Relaxed structures from a DFT study of MgCp2 adsorbed on hydroxylated α-Al2O3(0001), with 15.3 bridging OH per nm²

They can include metastable forms and reference structures, such as a clean host or a free molecule. Learned potentials proposed many of the starting structures, and made any amorphous part.

A slab (Al49C10H31MgO84), relaxed in r2SCAN+rVV10 with the first 35 atoms held:
175
Lattice="12.5758 0 0 -6.2879 10.891 0 0 0 28" pbc="T T F"
Al 0.001 0 5
Al 8.085 1.556 5
Al 3.594 3.112 5
Al -0.897 4.668 5
Al 7.187 6.224 5
Al 2.696 7.78 5
Al -1.796 9.335 5
O 11.002 0.59 5.137
O 1.299 1.069 5.137
O 3.871 1.453 5.137
O 6.511 2.146 5.137
O 9.383 2.625 5.137
O -0.621 3.009 5.137
O 2.019 3.702 5.137
O 4.892 4.181 5.137
O 7.464 4.565 5.137
O -2.472 5.258 5.137
O 0.401 5.737 5.137
O 2.972 6.121 5.137
O 5.612 6.814 5.137
O -4.091 7.293 5.137
O -1.519 7.677 5.137
O 1.121 8.369 5.137
O 3.994 8.848 5.137
O 6.565 9.233 5.137
O -3.37 9.925 5.137
O -0.498 10.404 5.137
O 2.074 10.789 5.137
Al 5.391 1.038 6.002
Al 0.899 2.594 6.002
Al 8.984 4.149 6.002
Al 4.492 5.705 6.002
Al 0.001 7.261 6.002
Al -4.49 8.817 6.002
Al 3.594 10.373 6.002
Al 2.696 0.518 6.282
Al 10.779 2.074 6.281
Al 6.291 3.633 6.279
Al 1.797 5.189 6.28
Al -2.695 6.743 6.283
Al 5.391 8.298 6.28
Al 0.899 9.854 6.282
O 4.277 0.068 7.286
O 6.787 0.555 7.275
O 9.597 0.931 7.277
O -0.214 1.621 7.285
O 2.297 2.117 7.283
O 5.102 2.485 7.279
O 7.87 3.178 7.274
O 10.386 3.67 7.279
O 0.616 4.044 7.286
O 3.371 4.732 7.279
O 5.893 5.228 7.27
O 8.703 5.6 7.273
O -1.112 6.29 7.286
O 1.397 6.781 7.28
O 4.205 7.156 7.274
O 6.973 7.849 7.274
O -3.09 8.344 7.281
O -0.284 8.713 7.286
O 2.476 9.399 7.28
O 4.989 9.894 7.274
O -4.771 10.276 7.282
Al 8.084 1.555 8.145
Al 3.594 3.114 8.145
Al 7.192 6.229 8.146
Al -0.9 4.668 8.155
Al 2.694 7.779 8.152
Al -1.794 9.335 8.158
Al 6.284 10.883 8.152
Al 5.389 1.037 8.608
Al 0.892 2.596 8.61
Al 8.987 4.154 8.609
Al 4.495 5.712 8.602
Al -0.007 7.259 8.621
Al -4.488 8.819 8.621
Al 3.587 10.372 8.613
O 6.704 2.034 9.441
O 4.711 4.074 9.436
O 5.795 6.701 9.448
O 6.564 9.467 9.446
O 8.354 0.116 9.461
O 11.187 0.477 9.462
O 1.115 0.989 9.492
O 3.855 1.668 9.481
O 9.194 2.515 9.453
O -0.622 3.227 9.478
O 2.201 3.575 9.496
O 7.471 4.792 9.452
O -2.285 5.147 9.469
O 0.224 5.621 9.48
O 2.973 6.345 9.457
O 8.305 7.182 9.451
O -1.526 7.9 9.476
O 1.304 8.252 9.472
O 3.805 8.744 9.464
O -3.173 9.837 9.473
O -0.69 10.305 9.488
Al 2.684 0.52 10.379
Al 10.751 2.059 10.382
Al 6.314 3.639 10.366
Al 1.817 5.189 10.378
Al -2.699 6.74 10.431
Al 5.394 8.302 10.382
Al 0.906 9.846 10.398
Al 12.557 0.024 10.73
Al 8.053 1.575 10.715
Al 3.634 3.145 10.709
Al -0.919 4.678 10.719
Al 7.166 6.242 10.711
Al 2.676 7.799 10.727
Al -1.815 9.337 10.737
H 4.971 0.557 11.527
O 5.17 2.647 11.473
O -4.744 10.508 11.549
O 6.911 0.452 11.592
O 9.579 1.083 11.555
O -0.487 1.531 11.641
O 7.675 3.103 11.606
O 10.506 3.557 11.581
H 8.431 3.712 11.646
O 0.633 4.149 11.622
O 3.188 4.66 11.597
O 6.03 5.111 11.578
H 3.934 5.285 11.637
O 8.693 5.79 11.592
O -1.312 6.183 11.633
O 1.553 6.645 11.614
O 4.213 7.325 11.568
O 6.749 7.762 11.566
O -2.965 8.25 11.567
O -0.271 8.879 11.568
O 2.268 9.318 11.628
O 5.165 9.777 11.614
O 4.148 0.041 11.685
H 0.114 2.282 11.687
H -0.591 6.831 11.681
H 7.5 8.368 11.657
H 3.019 9.933 11.663
O 2.609 2.018 11.798
H 1.809 2.541 11.95
H 5.338 2.755 12.412
H 6.36 4.838 12.438
H 1.964 6.387 12.443
H 5.58 9.517 12.447
H 7.227 0.204 12.464
H 9.784 1.278 12.469
H -1.815 3.332 12.477
H 0.716 4.566 12.484
H 8.821 6.104 12.491
H 4.401 7.592 12.468
H -2.995 8.2 12.537
H -0.106 9.032 12.498
H -4.69 10.435 12.521
Mg 3.54 1.022 13.431
H 6.505 2.463 13.815
H 4.342 4.104 13.82
C 5.573 2.311 14.348
H 6.85 7.385 14.259
C 4.461 3.186 14.379
C 7.491 8.247 14.385
C -5.5 9.577 14.412
H 6.055 9.94 14.415
C -3.682 8.213 14.544
H -3.066 7.324 14.627
C -4.352 10.402 14.604
C -3.226 9.528 14.716
H 1.858 0.509 15.02
H -2.219 9.802 14.996
C 5.297 1.224 15.213
C 3.502 2.64 15.263
H 5.973 0.413 15.447
H 2.558 3.092 15.533
C 4.036 1.445 15.801
H 3.557 0.805 16.525

A slab (Al49C10H31MgO84), relaxed in r2SCAN+rVV10 with the first 35 atoms held:
175
Lattice="12.5758 0 0 -6.2879 10.891 0 0 0 28" pbc="T T F"
Al 0.001 0 5
Al 8.085 1.556 5
Al 3.594 3.112 5
Al -0.897 4.668 5
Al 7.187 6.224 5
Al 2.696 7.78 5
Al -1.796 9.335 5
O 11.002 0.59 5.137
O 1.299 1.069 5.137
O 3.871 1.453 5.137
O 6.511 2.146 5.137
O 9.383 2.625 5.137
O -0.621 3.009 5.137
O 2.019 3.702 5.137
O 4.892 4.181 5.137
O 7.464 4.565 5.137
O -2.472 5.258 5.137
O 0.401 5.737 5.137
O 2.972 6.121 5.137
O 5.612 6.814 5.137
O -4.091 7.293 5.137
O -1.519 7.677 5.137
O 1.121 8.369 5.137
O 3.994 8.848 5.137
O 6.565 9.233 5.137
O -3.37 9.925 5.137
O -0.498 10.404 5.137
O 2.074 10.789 5.137
Al 5.391 1.038 6.002
Al 0.899 2.594 6.002
Al 8.984 4.149 6.002
Al 4.492 5.705 6.002
Al 0.001 7.261 6.002
Al -4.49 8.817 6.002
Al 3.594 10.373 6.002
Al 2.696 0.519 6.28
Al 10.78 2.075 6.28
Al 6.289 3.631 6.281
Al 1.797 5.187 6.281
Al -2.694 6.742 6.281
Al 5.39 8.298 6.28
Al 0.899 9.854 6.281
O 4.276 0.066 7.281
O 6.789 0.559 7.278
O 9.597 0.933 7.279
O -0.217 1.622 7.28
O 2.298 2.116 7.278
O 5.106 2.489 7.279
O 7.868 3.177 7.28
O 10.382 3.671 7.277
O 0.615 4.045 7.279
O 3.376 4.733 7.282
O 5.89 5.227 7.278
O 8.699 5.601 7.278
O -1.114 6.289 7.28
O 1.399 6.783 7.278
O 4.207 7.156 7.279
O 6.97 7.845 7.28
O -3.092 8.339 7.278
O -0.283 8.712 7.279
O 2.478 9.401 7.281
O 4.992 9.894 7.277
O -4.775 10.268 7.277
Al -6.287 10.89 8.146
Al 8.086 1.556 8.151
Al 3.595 3.11 8.152
Al -0.897 4.667 8.152
Al 7.187 6.222 8.15
Al 2.695 7.778 8.151
Al -1.795 9.334 8.15
Al 5.388 1.038 8.611
Al 0.895 2.596 8.611
Al 8.981 4.151 8.612
Al 4.488 5.705 8.612
Al -0.003 7.262 8.613
Al -4.492 8.816 8.61
Al 3.589 10.374 8.61
O 8.361 0.121 9.466
O 11.181 0.476 9.467
O 1.114 0.964 9.46
O 3.869 1.677 9.464
O 6.694 2.034 9.467
O 9.196 2.521 9.465
O -0.624 3.234 9.462
O 2.201 3.589 9.472
O 4.705 4.076 9.467
O 7.461 4.788 9.463
O -2.289 5.146 9.467
O 0.215 5.632 9.467
O 2.971 6.345 9.465
O 5.795 6.701 9.468
O 8.298 7.186 9.465
O -1.523 7.9 9.462
O 1.305 8.258 9.468
O 3.807 8.745 9.466
O 6.563 9.456 9.46
O -3.188 9.815 9.467
O -0.684 10.299 9.466
Al 2.696 0.518 10.384
Al 10.778 2.075 10.388
Al 6.289 3.629 10.387
Al 1.797 5.186 10.391
Al -2.693 6.741 10.393
Al 5.389 8.297 10.381
Al 0.9 9.852 10.391
Al 12.554 0.02 10.712
Al 8.062 1.575 10.721
Al 3.572 3.133 10.724
Al -0.922 4.689 10.723
Al 7.165 6.242 10.721
Al 2.673 7.8 10.723
Al -1.817 9.352 10.72
O 6.935 0.444 11.609
H 4.831 0.598 11.642
O 9.6 1.107 11.584
O -0.417 1.548 11.599
O 2.451 1.997 11.617
H 0.328 2.172 11.613
O 5.113 2.656 11.569
O 7.661 3.098 11.626
O -2.045 3.555 11.612
H 8.415 3.712 11.648
O 0.619 4.212 11.574
O 3.171 4.654 11.63
O 6.041 5.113 11.612
O 8.705 5.769 11.57
O -1.324 6.209 11.626
O 1.55 6.668 11.612
O 4.217 7.328 11.571
O 6.772 7.773 11.618
O -2.952 8.229 11.598
H 7.529 8.385 11.602
O -0.277 8.877 11.566
O 2.272 9.321 11.63
O 5.151 9.779 11.619
O -4.771 10.442 11.569
O -2.214 10.877 11.625
H 3.924 5.269 11.653
H -0.578 6.83 11.656
H 3.021 9.94 11.661
H 7.323 0.162 12.441
H 2.861 1.7 12.434
H 6.439 4.826 12.437
H 1.943 6.385 12.441
H 5.582 9.472 12.421
H 9.727 1.432 12.476
H 5.283 2.915 12.474
H -1.66 3.285 12.45
H 0.762 4.495 12.478
H 8.888 6.002 12.48
H 4.37 7.606 12.473
H -2.624 7.974 12.464
H -0.111 9.107 12.479
H -4.638 10.717 12.477
H -2.916 10.083 13.728
H 11.387 0.451 13.768
H 0.809 2.21 13.847
H 7.635 8.304 13.79
C -3.38 9.676 14.62
C 11.836 0.838 14.672
C 0.327 1.775 14.712
C -4.444 8.732 14.651
Mg -5.202 10.687 15.665
C 11.483 0.522 16.009
C -4.73 8.441 16.01
C -3.014 9.962 15.961
C 0.63 2.036 16.073
H -2.228 10.634 16.274
H 4.41 10.737 16.317
H 1.387 2.717 16.436
H 7.096 7.75 16.367
C -3.846 9.2 16.82
C -0.248 1.263 16.875
H -3.804 9.187 17.899
H -0.278 1.252 17.955

A slab (Al49C10H31MgO84), relaxed in r2SCAN+rVV10 with the first 35 atoms held:
175
Lattice="12.5758 0 0 -6.2879 10.891 0 0 0 28" pbc="T T F"
Al 0.001 0 5
Al 8.085 1.556 5
Al 3.594 3.112 5
Al -0.897 4.668 5
Al 7.187 6.224 5
Al 2.696 7.78 5
Al -1.796 9.335 5
O 11.002 0.59 5.137
O 1.299 1.069 5.137
O 3.871 1.453 5.137
O 6.511 2.146 5.137
O 9.383 2.625 5.137
O -0.621 3.009 5.137
O 2.019 3.702 5.137
O 4.892 4.181 5.137
O 7.464 4.565 5.137
O -2.472 5.258 5.137
O 0.401 5.737 5.137
O 2.972 6.121 5.137
O 5.612 6.814 5.137
O -4.091 7.293 5.137
O -1.519 7.677 5.137
O 1.121 8.369 5.137
O 3.994 8.848 5.137
O 6.565 9.233 5.137
O -3.37 9.925 5.137
O -0.498 10.404 5.137
O 2.074 10.789 5.137
Al 5.391 1.038 6.002
Al 0.899 2.594 6.002
Al 8.984 4.149 6.002
Al 4.492 5.705 6.002
Al 0.001 7.261 6.002
Al -4.49 8.817 6.002
Al 3.594 10.373 6.002
Al 2.696 0.519 6.281
Al 10.78 2.075 6.281
Al 6.289 3.631 6.281
Al 1.797 5.187 6.281
Al -2.694 6.742 6.281
Al 5.391 8.298 6.281
Al 0.899 9.854 6.28
O 4.275 0.066 7.28
O 6.789 0.559 7.277
O 9.599 0.933 7.277
O -0.216 1.621 7.282
O 2.297 2.115 7.278
O 5.106 2.489 7.279
O 7.869 3.177 7.28
O 10.382 3.671 7.278
O 0.615 4.045 7.279
O 3.377 4.732 7.281
O 5.891 5.226 7.279
O 8.7 5.6 7.28
O -1.114 6.288 7.282
O 1.399 6.782 7.277
O 4.208 7.155 7.278
O 6.97 7.845 7.281
O -3.092 8.338 7.278
O -0.284 8.712 7.278
O 2.479 9.4 7.279
O 4.993 9.895 7.279
O -4.774 10.268 7.279
Al 8.087 1.554 8.147
Al 2.697 7.777 8.149
Al -1.795 9.334 8.15
Al 3.594 3.11 8.152
Al -0.897 4.665 8.152
Al 7.187 6.222 8.153
Al -6.285 10.889 8.153
Al 5.387 1.04 8.61
Al 0.897 2.594 8.612
Al 8.98 4.151 8.612
Al 4.49 5.704 8.613
Al -0.003 7.26 8.61
Al -4.494 8.817 8.613
Al 3.594 10.372 8.609
O 8.362 0.123 9.456
O 11.185 0.476 9.472
O 1.112 0.964 9.467
O 3.868 1.675 9.464
O 6.695 2.035 9.466
O 9.2 2.52 9.465
O -0.622 3.233 9.465
O 2.203 3.589 9.468
O 4.706 4.073 9.467
O 7.462 4.788 9.466
O -2.288 5.145 9.47
O 0.215 5.632 9.468
O 2.971 6.343 9.463
O 5.796 6.701 9.469
O 8.299 7.187 9.467
O -1.52 7.9 9.466
O 1.302 8.254 9.465
O 3.81 8.742 9.462
O 6.564 9.456 9.465
O -3.186 9.812 9.468
O -0.684 10.299 9.462
Al 2.695 0.517 10.388
Al 10.784 2.074 10.388
Al 6.288 3.629 10.393
Al 1.799 5.185 10.387
Al -2.693 6.741 10.389
Al 5.391 8.296 10.392
Al 0.899 9.853 10.377
Al 12.556 0.019 10.725
Al 8.067 1.576 10.712
Al 3.572 3.131 10.725
Al -0.919 4.689 10.724
Al 7.165 6.242 10.725
Al 2.675 7.797 10.717
Al -1.817 9.354 10.72
O 6.939 0.445 11.596
H 4.821 0.615 11.618
O 9.602 1.1 11.574
O -0.421 1.542 11.629
O 2.446 1.999 11.61
O 5.113 2.653 11.571
O 7.669 3.096 11.625
O -2.042 3.553 11.614
H 8.417 3.717 11.647
O 0.622 4.214 11.57
O 3.171 4.655 11.626
O 6.034 5.112 11.604
O 8.707 5.766 11.569
O -1.32 6.209 11.631
O 1.557 6.668 11.622
O 4.211 7.332 11.576
O 6.766 7.764 11.628
O -2.94 8.225 11.612
H 7.52 8.378 11.65
O -0.276 8.885 11.577
O 2.274 9.331 11.597
O 5.148 9.778 11.618
H 3.023 9.95 11.609
O -4.765 10.435 11.57
O -2.212 10.88 11.624
H 0.333 2.156 11.651
H 3.927 5.266 11.651
H -0.567 6.823 11.658
H 7.326 0.161 12.429
H 2.83 1.728 12.448
H -1.638 3.268 12.437
H 1.985 6.359 12.425
H -2.544 7.937 12.438
H 5.553 9.473 12.435
H 9.753 1.386 12.475
H 5.268 2.869 12.492
H 0.79 4.476 12.474
H 6.383 4.845 12.457
H 8.87 6.022 12.477
H 4.351 7.595 12.486
H -0.126 9.183 12.474
H -4.602 10.693 12.476
H 7.214 2.132 13.715
H 3.656 10.114 13.737
H 5.242 0.302 13.841
H 1.697 8.307 13.816
C 6.797 1.708 14.621
C 3.22 9.703 14.637
C 5.757 0.739 14.687
C 2.177 8.739 14.683
Mg 1.381 10.691 15.649
C 7.16 2.046 15.95
C 1.901 8.459 16.046
C 3.585 10.016 15.972
C 5.484 0.484 16.056
H 7.913 2.766 16.238
H 4.358 10.708 16.273
H 1.167 7.757 16.414
H -1.554 10.697 16.437
C 6.35 1.291 16.837
C 2.77 9.248 16.842
H 6.377 1.335 17.916
H 2.814 9.252 17.922

A slab (Al49C10H31MgO84), relaxed in r2SCAN+rVV10 with the first 35 atoms held:
175
Lattice="12.5758 0 0 -6.2879 10.891 0 0 0 28" pbc="T T F"
Al 0.001 0 5
Al 8.085 1.556 5
Al 3.594 3.112 5
Al -0.897 4.668 5
Al 7.187 6.224 5
Al 2.696 7.78 5
Al -1.796 9.335 5
O 11.002 0.59 5.137
O 1.299 1.069 5.137
O 3.871 1.453 5.137
O 6.511 2.146 5.137
O 9.383 2.625 5.137
O -0.621 3.009 5.137
O 2.019 3.702 5.137
O 4.892 4.181 5.137
O 7.464 4.565 5.137
O -2.472 5.258 5.137
O 0.401 5.737 5.137
O 2.972 6.121 5.137
O 5.612 6.814 5.137
O -4.091 7.293 5.137
O -1.519 7.677 5.137
O 1.121 8.369 5.137
O 3.994 8.848 5.137
O 6.565 9.233 5.137
O -3.37 9.925 5.137
O -0.498 10.404 5.137
O 2.074 10.789 5.137
Al 5.391 1.038 6.002
Al 0.899 2.594 6.002
Al 8.984 4.149 6.002
Al 4.492 5.705 6.002
Al 0.001 7.261 6.002
Al -4.49 8.817 6.002
Al 3.594 10.373 6.002
Al 2.696 0.519 6.28
Al 10.78 2.075 6.281
Al 6.289 3.631 6.281
Al 1.797 5.187 6.281
Al -2.694 6.742 6.281
Al 5.39 8.298 6.281
Al 0.899 9.854 6.281
O 4.275 0.065 7.28
O 6.789 0.56 7.279
O 9.598 0.933 7.279
O -0.216 1.621 7.28
O 2.298 2.115 7.277
O 5.108 2.489 7.277
O 7.868 3.177 7.282
O 10.382 3.671 7.278
O 0.615 4.045 7.279
O 3.377 4.733 7.28
O 5.891 5.227 7.278
O 8.699 5.601 7.279
O -1.114 6.288 7.281
O 1.399 6.782 7.279
O 4.208 7.156 7.28
O 6.97 7.845 7.282
O -3.092 8.338 7.277
O -0.283 8.711 7.278
O 2.479 9.4 7.281
O 4.992 9.894 7.278
O -4.775 10.268 7.278
Al 0.001 -0.001 8.15
Al 3.596 3.111 8.146
Al -1.795 9.333 8.149
Al 8.087 1.554 8.153
Al -0.897 4.666 8.152
Al 7.188 6.221 8.152
Al 2.696 7.778 8.153
Al 5.39 1.037 8.61
Al 0.896 2.596 8.61
Al 8.981 4.15 8.612
Al 4.489 5.707 8.612
Al -0.001 7.26 8.613
Al -4.494 8.816 8.611
Al 3.59 10.373 8.613
O 8.36 0.121 9.465
O 11.186 0.477 9.468
O 1.112 0.964 9.463
O 3.871 1.679 9.457
O 6.693 2.033 9.472
O 9.196 2.52 9.467
O -0.624 3.231 9.464
O 2.204 3.591 9.466
O 4.708 4.077 9.464
O 7.463 4.789 9.465
O -2.289 5.145 9.468
O 0.214 5.629 9.467
O 2.97 6.344 9.466
O 5.796 6.701 9.47
O 8.299 7.188 9.468
O -1.521 7.899 9.463
O 1.304 8.257 9.469
O 3.808 8.743 9.467
O 6.565 9.456 9.465
O -3.189 9.81 9.466
O -0.682 10.298 9.463
Al 2.696 0.518 10.378
Al 10.779 2.073 10.388
Al 6.292 3.63 10.388
Al 1.796 5.185 10.393
Al -2.693 6.741 10.387
Al 5.391 8.297 10.389
Al 0.899 9.852 10.392
Al 12.556 0.019 10.72
Al 8.064 1.575 10.725
Al 3.575 3.131 10.71
Al -0.92 4.687 10.725
Al 7.165 6.245 10.724
Al 2.673 7.799 10.725
Al -1.816 9.353 10.718
O 6.942 0.444 11.616
H 4.82 0.612 11.613
O 9.607 1.1 11.57
O -0.416 1.545 11.624
O 2.447 2.001 11.596
H 0.33 2.171 11.618
O 5.11 2.659 11.576
O 7.663 3.098 11.629
O -2.045 3.555 11.61
O 0.621 4.21 11.57
O 3.177 4.652 11.623
O 6.044 5.109 11.615
H 3.924 5.275 11.646
O 8.707 5.77 11.569
O -1.321 6.21 11.626
O 1.542 6.668 11.603
O 4.215 7.321 11.569
O 6.764 7.766 11.631
O -2.935 8.224 11.622
O -0.28 8.888 11.576
O 2.274 9.32 11.628
O 5.144 9.781 11.612
O -4.767 10.439 11.575
O -2.218 10.885 11.6
H 8.418 3.711 11.65
H -0.563 6.82 11.651
H 7.516 8.38 11.658
H 3.027 9.934 11.651
H 7.339 0.145 12.439
H 2.832 1.72 12.43
H -1.661 3.283 12.447
H 6.453 4.823 12.435
H -2.509 7.915 12.426
H 5.539 9.494 12.438
H 9.77 1.357 12.477
H 5.248 2.968 12.472
H 0.773 4.421 12.492
H 8.876 6.029 12.475
H 1.887 6.401 12.458
H 4.379 7.576 12.477
H -0.137 9.154 12.486
H -4.611 10.728 12.474
H 5.46 0.917 13.713
H 2.652 3.734 13.683
H 0.746 1.835 13.833
H -2.709 9.928 13.89
C 5.052 0.525 14.635
C 2.24 3.315 14.594
C 1.241 2.305 14.673
C -2.234 10.41 14.733
Mg 3.187 1.466 15.652
C 2.583 3.692 15.919
C 5.425 0.902 15.951
C 0.973 2.063 16.045
C -2.475 10.167 16.11
H 6.172 1.637 16.214
H 3.305 4.446 16.196
H 0.251 1.36 16.436
H -3.172 9.448 16.516
C 1.801 2.919 16.815
C 4.659 0.131 16.863
H 4.719 0.177 17.94
H 1.821 2.984 17.893
